Relaxed surfaces of W5Re2O22 (Cmc21)

Miller indices refer to the conventional cell with roughly a = 3.8 Å, b = 78.9 Å, c = 5.3 Å. A slab's termination, or an adsorbate's site, needn't be the most stable one. Unless it was free, the lattice is the bulk crystal's, which may come from another functional.

A (010) slab (44 O, 4 Re and 10 W atoms), relaxed in r2SCAN+rVV10+U with the first 42 atoms held:
58
Lattice="3.7374 0 0 0 5.3319 0 0 0 52.4847" pbc="T T F"
O 0 1.195 12.612
O 0 3.783 13.07
O 1.869 0.106 14.121
W 0 5.17 14.188
O 0 1.599 15.28
O 0 4.281 15.737
W 0 2.509 16.816
O 1.869 2.788 16.864
O 0 1.136 17.943
O 0 3.799 18.447
O 1.869 0.119 19.518
W 0 5.177 19.57
O 0 1.62 20.637
O 0 4.285 21.117
W 0 2.51 22.185
O 1.869 2.786 22.238
O 0 1.127 23.302
O 0 3.794 23.819
O 1.869 0.119 24.883
W 0 5.176 24.936
O 0 1.621 26
O 0 4.287 26.485
W 0 2.51 27.549
O 1.869 2.785 27.602
O 0 1.128 28.666
O 0 3.793 29.183
O 1.869 0.12 30.247
W 0 5.176 30.3
O 0 1.619 31.368
O 0 4.286 31.848
W 0 2.511 32.915
O 1.869 2.785 32.967
O 0 1.133 34.038
O 0 3.802 34.542
O 1.869 0.122 35.621
W 0 5.175 35.669
O 0 1.615 36.747
O 0 4.265 37.204
W 0 2.504 38.297
O 1.869 2.772 38.364
O 0 1.117 39.415
O 0 3.861 39.872
O 0 0.791 7.37
O 0 3.551 7.868
Re 0 5.032 8.661
O 1.869 5.152 9.003
O 0 1.52 9.989
O 0 4.125 10.518
Re 0 2.528 11.401
O 1.869 2.625 11.523
O 1.869 5.291 40.962
Re 0 5.194 41.084
O 0 1.459 41.967
O 0 4.186 42.496
O 1.869 2.486 43.482
Re 0 2.366 43.824
O 0 0.885 44.617
O 0 3.457 45.115

A (010) slab (88 O, 8 Re and 20 W atoms), relaxed in r2SCAN+rVV10+U with the first 60 atoms held:
116
Lattice="3.7374 0 0 0 5.3319 0 0 0 91.8294" pbc="T T F"
O 0 1.621 26
O 0 4.287 26.485
W 0 2.51 27.549
O 1.869 2.785 27.602
O 0 1.128 28.666
O 0 3.793 29.183
O 1.869 0.12 30.247
W 0 5.176 30.3
O 0 1.619 31.368
O 0 4.286 31.848
W 0 2.511 32.915
O 1.869 2.785 32.967
O 0 1.133 34.038
O 0 3.802 34.542
O 1.869 0.122 35.621
W 0 5.175 35.669
O 0 1.615 36.747
O 0 4.265 37.204
W 0 2.504 38.297
O 1.869 2.772 38.364
O 0 1.117 39.415
O 0 3.861 39.872
O 1.869 5.288 40.966
Re 0 5.194 41.083
O 0 1.463 41.962
O 0 4.189 42.498
O 1.869 2.488 43.48
Re 0 2.361 43.819
O 0 0.872 44.593
O 0 3.45 45.115
O 1.869 0.784 46.715
O 1.869 3.538 47.236
Re 1.869 5.027 48.011
O 0 5.154 48.35
O 1.869 1.523 49.332
O 1.869 4.129 49.868
Re 1.869 2.528 50.746
O 0 2.622 50.864
O 1.869 1.195 51.957
O 1.869 3.783 52.415
O 0 0.106 53.465
W 1.869 5.17 53.532
O 1.869 1.599 54.625
O 1.869 4.281 55.082
W 1.869 2.509 56.16
O 0 2.788 56.209
O 1.869 1.136 57.287
O 1.869 3.799 57.792
O 0 0.119 58.863
W 1.869 5.177 58.915
O 1.869 1.62 59.982
O 1.869 4.285 60.462
W 1.869 2.51 61.529
O 0 2.786 61.583
O 1.869 1.127 62.646
O 1.869 3.794 63.164
O 0 0.119 64.228
W 1.869 5.176 64.281
O 1.869 1.621 65.345
O 1.869 4.287 65.829
O 0 0.791 7.37
O 0 3.551 7.868
Re 0 5.032 8.661
O 1.869 5.152 9.003
O 0 1.52 9.989
O 0 4.125 10.518
Re 0 2.528 11.401
O 1.869 2.625 11.523
O 0 1.195 12.612
O 0 3.783 13.07
O 1.869 0.106 14.121
W 0 5.17 14.188
O 0 1.599 15.28
O 0 4.281 15.737
W 0 2.509 16.816
O 1.869 2.788 16.864
O 0 1.136 17.943
O 0 3.799 18.447
O 1.869 0.119 19.518
W 0 5.177 19.57
O 0 1.62 20.637
O 0 4.285 21.117
W 0 2.51 22.185
O 1.869 2.786 22.238
O 0 1.127 23.302
O 0 3.794 23.819
O 1.869 0.119 24.883
W 0 5.176 24.936
W 1.869 2.51 66.893
O 0 2.785 66.946
O 1.869 1.128 68.01
O 1.869 3.793 68.528
O 0 0.12 69.591
W 1.869 5.176 69.645
O 1.869 1.619 70.712
O 1.869 4.286 71.192
W 1.869 2.511 72.259
O 0 2.785 72.311
O 1.869 1.133 73.382
O 1.869 3.802 73.887
O 0 0.122 74.965
W 1.869 5.175 75.014
O 1.869 1.615 76.092
O 1.869 4.265 76.549
W 1.869 2.504 77.642
O 0 2.772 77.709
O 1.869 1.117 78.759
O 1.869 3.861 79.217
O 0 5.291 80.306
Re 1.869 5.194 80.428
O 1.869 1.459 81.312
O 1.869 4.186 81.84
O 0 2.486 82.827
Re 1.869 2.366 83.168
O 1.869 0.885 83.962
O 1.869 3.457 84.459
